Relaxed surfaces of Bi2In3O8 (C2/m)

Miller indices refer to the conventional cell with roughly a = 11.6 Å, b = 6.6 Å, c = 5.5 Å, beta = 111.6°. A slab's termination, or an adsorbate's site, needn't be the most stable one. Unless it was free, the lattice is the bulk crystal's, which may come from another functional.

A (100) slab with C added as an adsorbate (Bi4CIn6O16), relaxed in RPBE with the first 18 atoms held:
27
Lattice="5.5772 0 0 0 6.6143 0 0 0 24.5923" pbc="T T F"
Bi 3.466 0 6.197
O 5.359 0 7.146
O 2.585 1.649 7.174
O 2.585 4.966 7.174
O 5.321 3.307 7.29
In 0.697 1.627 8.279
In 3.478 3.307 8.333
In 0.697 4.987 8.279
O 1.576 0 9.526
O 1.559 3.307 9.496
O 4.501 1.785 9.721
O 4.501 4.83 9.721
Bi 3.424 0 10.732
Bi 5.541 3.307 11.36
O 4.463 1.523 12.372
O 4.463 5.092 12.372
O 1.828 0 12.596
O 1.811 3.307 12.567
In 5.48 0 13.716
In 2.705 1.677 13.783
In 2.706 4.937 13.783
O 3.653 0 14.784
O 0.822 1.643 14.94
O 0.822 4.972 14.939
O 3.608 3.307 14.959
Bi 5.514 3.307 15.836
C 5.512 3.309 18.161

A (100) slab with C added as an adsorbate (Bi4CIn6O16), relaxed in RPBE with the first 18 atoms held:
27
Lattice="5.5772 0 0 0 6.6143 0 0 0 24.5923" pbc="T T F"
Bi 3.466 0 6.197
O 5.359 0 7.146
O 2.585 1.649 7.174
O 2.585 4.966 7.174
O 5.321 3.307 7.29
In 0.697 1.627 8.279
In 3.478 3.307 8.333
In 0.697 4.987 8.279
O 1.576 0 9.526
O 1.559 3.307 9.496
O 4.501 1.785 9.721
O 4.501 4.83 9.721
Bi 3.424 0 10.732
Bi 5.541 3.307 11.36
O 4.463 1.523 12.372
O 4.463 5.092 12.372
O 1.828 0 12.596
O 1.811 3.307 12.567
In 5.479 6.569 13.437
In 2.807 1.778 13.676
In 2.639 4.904 13.671
O 0.81 5.331 15.043
O 3.786 6.465 14.976
O 3.565 3.484 15.078
Bi 4.691 4.917 16.19
C 1.491 1.933 18.177
O 2.29 1.227 18.58

A (100) slab with H added as an adsorbate (Bi4HIn6O16), relaxed in RPBE with the first 18 atoms held:
27
Lattice="5.5772 0 0 0 6.6143 0 0 0 24.5923" pbc="T T F"
Bi 3.466 0 6.197
O 5.359 0 7.146
O 2.585 1.649 7.174
O 2.585 4.966 7.174
O 5.321 3.307 7.29
In 0.697 1.627 8.279
In 3.478 3.307 8.333
In 0.697 4.987 8.279
O 1.576 0 9.526
O 1.559 3.307 9.496
O 4.501 1.785 9.721
O 4.501 4.83 9.721
Bi 3.424 0 10.732
Bi 5.541 3.307 11.36
O 4.463 1.523 12.372
O 4.463 5.092 12.372
O 1.828 0 12.596
O 1.811 3.307 12.567
In 5.52 0 13.605
In 2.677 1.743 13.689
In 2.678 4.871 13.689
O 3.632 0 14.864
O 0.824 1.612 14.91
O 0.824 5.002 14.91
O 3.607 3.307 14.97
H 3.652 0 15.834
Bi 5.546 3.307 15.838

A (100) slab with H added as an adsorbate (Bi4HIn6O16), relaxed in RPBE with the first 18 atoms held:
27
Lattice="5.5772 0 0 0 6.6143 0 0 0 24.5923" pbc="T T F"
Bi 3.466 0 6.197
O 5.359 0 7.146
O 2.585 1.649 7.174
O 2.585 4.966 7.174
O 5.321 3.307 7.29
In 0.697 1.627 8.279
In 3.478 3.307 8.333
In 0.697 4.987 8.279
O 1.576 0 9.526
O 1.559 3.307 9.496
O 4.501 1.785 9.721
O 4.501 4.83 9.721
Bi 3.424 0 10.732
Bi 5.541 3.307 11.36
O 4.463 1.523 12.372
O 4.463 5.092 12.372
O 1.828 0 12.596
O 1.811 3.307 12.567
In 5.456 6.577 13.577
In 2.765 1.712 13.692
In 2.707 4.948 13.741
O 3.671 0.045 14.797
O 3.627 3.359 15.001
O 0.819 5.066 15
O 0.863 1.712 15.146
H 1.121 1.113 15.873
Bi 5.415 3.562 16.016

A (100) slab with CO added as an adsorbate (Bi4CIn6O17), relaxed in RPBE with the first 18 atoms held:
28
Lattice="5.5772 0 0 0 6.6143 0 0 0 24.5923" pbc="T T F"
Bi 3.466 0 6.197
O 5.359 0 7.146
O 2.585 1.649 7.174
O 2.585 4.966 7.174
O 5.321 3.307 7.29
In 0.697 1.627 8.279
In 3.478 3.307 8.333
In 0.697 4.987 8.279
O 1.576 0 9.526
O 1.559 3.307 9.496
O 4.501 1.785 9.721
O 4.501 4.83 9.721
Bi 3.424 0 10.732
Bi 5.541 3.307 11.36
O 4.463 1.523 12.372
O 4.463 5.092 12.372
O 1.828 0 12.596
O 1.811 3.307 12.567
In 5.487 0 13.761
In 2.69 1.68 13.813
In 2.691 4.934 13.812
O 3.644 -0.001 14.804
O 0.804 1.657 14.921
O 3.61 3.306 14.94
O 0.805 4.958 14.922
Bi 5.499 3.308 15.899
C 3.487 6.106 18.315
O 3.122 0.553 18.517

A (100) slab with CO added as an adsorbate (Bi4CIn6O17), relaxed in RPBE with the first 18 atoms held:
28
Lattice="5.5772 0 0 0 6.6143 0 0 0 24.5923" pbc="T T F"
Bi 3.466 0 6.197
O 5.359 0 7.146
O 2.585 1.649 7.174
O 2.585 4.966 7.174
O 5.321 3.307 7.29
In 0.697 1.627 8.279
In 3.478 3.307 8.333
In 0.697 4.987 8.279
O 1.576 0 9.526
O 1.559 3.307 9.496
O 4.501 1.785 9.721
O 4.501 4.83 9.721
Bi 3.424 0 10.732
Bi 5.541 3.307 11.36
O 4.463 1.523 12.372
O 4.463 5.092 12.372
O 1.828 0 12.596
O 1.811 3.307 12.567
In 2.686 1.646 13.694
In 2.686 4.968 13.694
In 5.487 0 13.77
O 3.643 0 14.778
O 0.897 1.667 14.928
O 0.898 4.946 14.928
O 3.615 3.307 15.417
Bi 0.555 3.307 16.205
C 3.02 3.304 16.564
O 3.507 3.3 17.682

A (100) slab with CO added as an adsorbate (Bi4CIn6O17), relaxed in RPBE with the first 18 atoms held:
28
Lattice="5.5772 0 0 0 6.6143 0 0 0 24.5923" pbc="T T F"
Bi 3.466 0 6.197
O 5.359 0 7.146
O 2.585 1.649 7.174
O 2.585 4.966 7.174
O 5.321 3.307 7.29
In 0.697 1.627 8.279
In 3.478 3.307 8.333
In 0.697 4.987 8.279
O 1.576 0 9.526
O 1.559 3.307 9.496
O 4.501 1.785 9.721
O 4.501 4.83 9.721
Bi 3.424 0 10.732
Bi 5.541 3.307 11.36
O 4.463 1.523 12.372
O 4.463 5.092 12.372
O 1.828 0 12.596
O 1.811 3.307 12.567
In 5.478 6.569 13.437
In 2.805 1.778 13.672
In 2.64 4.903 13.672
O 0.813 5.332 15.044
O 3.785 6.459 14.981
O 3.562 3.479 15.082
Bi 4.695 4.91 16.189
O 1.121 2.096 17.998
C 2.071 1.475 18.302
O 3.015 0.856 18.627

A (100) slab with Bi4O4 beyond the crystal's formula (Bi12In12O36), relaxed in r2SCAN:
60
Lattice="6.4954 0 0 0 10.8997 0 0 0 27.9536" pbc="T T F"
O 1.893 1.762 7.631
O 4.602 1.762 7.631
Bi 3.248 0.229 7.879
Bi 3.248 3.649 8.429
Bi 0 2.113 8.907
Bi 0 7.56 8.981
O 0 0.242 9.822
O 1.628 8.517 9.86
O 4.867 8.517 9.86
O 3.248 0.411 9.974
O 1.88 3.172 9.965
O 4.615 3.172 9.965
O 0 5.735 9.994
O 3.248 5.701 10.032
In 3.248 7.597 11.066
In 1.57 10.298 11.112
In 4.926 10.298 11.112
In 1.591 4.933 11.265
In 4.905 4.933 11.265
In 3.248 2.186 11.439
O 3.248 9.442 12.094
O 0 3.901 12.232
O 1.641 1.182 12.315
O 4.854 1.182 12.315
O 0 9.486 12.289
O 3.248 4.053 12.405
O 1.673 6.744 12.378
O 4.822 6.744 12.378
Bi 0 2.1 13.424
Bi 0 7.677 13.393
Bi 3.248 5.537 14.53
Bi 3.248 10.859 14.561
O 0 3.583 15.549
O 1.575 0.893 15.575
O 4.921 0.893 15.575
O 1.607 6.455 15.639
O 4.889 6.455 15.639
O 3.248 3.735 15.722
O 3.248 9.05 15.665
O 0 9.094 15.86
In 0 5.45 16.515
In 1.657 2.704 16.688
In 4.838 2.704 16.688
In 1.678 8.238 16.841
In 4.817 8.238 16.841
In 0 0.04 16.888
O 0 1.936 17.922
O 3.248 1.902 17.96
O 1.367 4.464 17.989
O 5.128 4.464 17.989
O 0 7.225 17.98
O 3.248 7.395 18.131
O 1.62 10.019 18.094
O 4.876 10.019 18.094
Bi 3.248 0.076 18.973
Bi 3.248 5.524 19.047
Bi 0 3.987 19.524
Bi 0 7.408 20.075
O 1.354 5.875 20.323
O 5.141 5.875 20.323

A (100) slab with Bi4O10 beyond the crystal's formula (Bi12In12O42, net moment 3.8 μB), relaxed in r2SCAN:
66
Lattice="6.4954 0 0 0 10.8997 0 0 0 32.7638" pbc="T T F"
O 0 0.449 9.229
O 1.11 10.675 9.56
O 5.386 10.675 9.56
O 1.936 2.7 10.188
O 4.56 2.7 10.188
Bi 3.248 1.022 10.42
Bi 3.248 4.405 10.763
Bi 0 3.126 11.371
Bi 0 8.696 11.473
O 0 1.349 12.436
O 1.885 4.18 12.459
O 4.61 4.18 12.459
O 1.611 9.558 12.505
O 4.884 9.558 12.505
O 3.248 1.412 12.562
O 3.248 6.815 12.608
O 0 6.852 12.575
In 3.248 8.651 13.643
In 1.56 0.461 13.66
In 4.935 0.461 13.66
In 1.588 5.97 13.686
In 4.907 5.97 13.686
In 3.248 3.241 13.898
O 0 4.937 14.726
O 3.248 10.517 14.722
O 1.706 2.226 14.932
O 4.79 2.226 14.932
O 3.248 5.121 14.935
O 0 10.58 14.87
O 1.79 7.673 15.045
O 4.705 7.673 15.045
Bi 0 3.166 16.026
Bi 0 8.728 15.979
Bi 3.248 6.623 16.738
Bi 3.248 1.062 16.784
O 1.458 2.117 17.719
O 5.038 2.117 17.719
O 0 4.668 17.829
O 1.542 7.563 17.831
O 4.954 7.563 17.831
O 3.248 10.109 17.894
O 3.248 4.852 18.038
O 0 10.172 18.042
In 0 6.548 18.866
In 0 1.138 19.121
In 1.66 3.819 19.078
In 4.836 3.819 19.078
In 1.688 9.329 19.104
In 4.808 9.329 19.104
O 3.248 2.937 20.189
O 0 2.974 20.156
O 0 8.377 20.201
O 1.636 0.231 20.259
O 4.859 0.231 20.259
O 1.362 5.609 20.305
O 5.133 5.609 20.305
O 3.248 8.44 20.328
Bi 3.248 1.093 21.291
Bi 3.248 6.663 21.393
Bi 0 5.384 22.001
Bi 0 8.767 22.343
O 1.312 7.089 22.576
O 5.184 7.089 22.576
O 2.138 10.014 23.203
O 4.357 10.014 23.203
O 3.248 9.34 23.535

A (100) slab with Bi4O8 beyond the crystal's formula (Bi12In12O40, net moment 4 μB), relaxed in r2SCAN:
64
Lattice="6.4954 0 0 0 10.8997 0 0 0 33.0559" pbc="T T F"
O 0.391 7.714 7.352
O 0.785 6.649 7.753
O 5.001 7.539 10.001
O 2.151 8.455 10.23
Bi 3.204 6.682 10.437
Bi 3.043 10.437 11.049
Bi 6.401 8.519 11.292
Bi 6.494 3.23 11.56
O 4.557 9.691 12.317
O 4.853 4.16 12.442
O 0.043 6.795 12.445
O 1.627 4.155 12.472
O 3.265 6.932 12.548
O 3.214 1.339 12.57
O 6.485 1.395 12.561
O 1.777 9.791 12.552
In 3.246 3.249 13.659
In 1.579 5.947 13.715
In 4.936 5.951 13.675
In 4.893 0.55 13.776
In 1.548 0.583 13.886
In 3.215 8.723 13.903
O 3.263 5.095 14.695
O 4.84 7.764 14.831
O 6.442 10.465 14.826
O 4.804 2.359 14.916
O 6.489 5.132 14.883
O 1.653 7.742 14.898
O 3.259 10.577 14.902
O 1.678 2.395 14.955
Bi 6.472 3.304 15.963
Bi 6.468 8.635 15.966
Bi 3.275 1.154 17.09
Bi 3.272 6.486 17.093
O 1.57 7.395 18.101
O 4.939 7.431 18.14
O 1.594 2.047 18.158
O 4.903 2.026 18.224
O 3.255 4.658 18.173
O 6.484 10.112 18.154
O 3.301 10.224 18.23
O 6.48 4.694 18.361
In 0.032 1.066 19.153
In 1.699 9.207 19.17
In 1.668 3.843 19.341
In 4.85 9.24 19.28
In 4.807 3.839 19.381
In 0.002 6.541 19.397
O 6.478 2.857 20.508
O 0.033 8.45 20.486
O 3.258 8.394 20.494
O 1.47 10.898 20.504
O 3.205 2.995 20.611
O 1.621 5.634 20.584
O 4.89 5.629 20.614
O 5.186 0.098 20.739
Bi 3.249 6.559 21.496
Bi 3.342 1.271 21.764
Bi 0.205 10.252 22.007
Bi 0.043 3.107 22.619
O 1.097 1.334 22.826
O 4.742 2.251 23.055
O 2.463 3.14 25.303
O 2.857 2.075 25.704
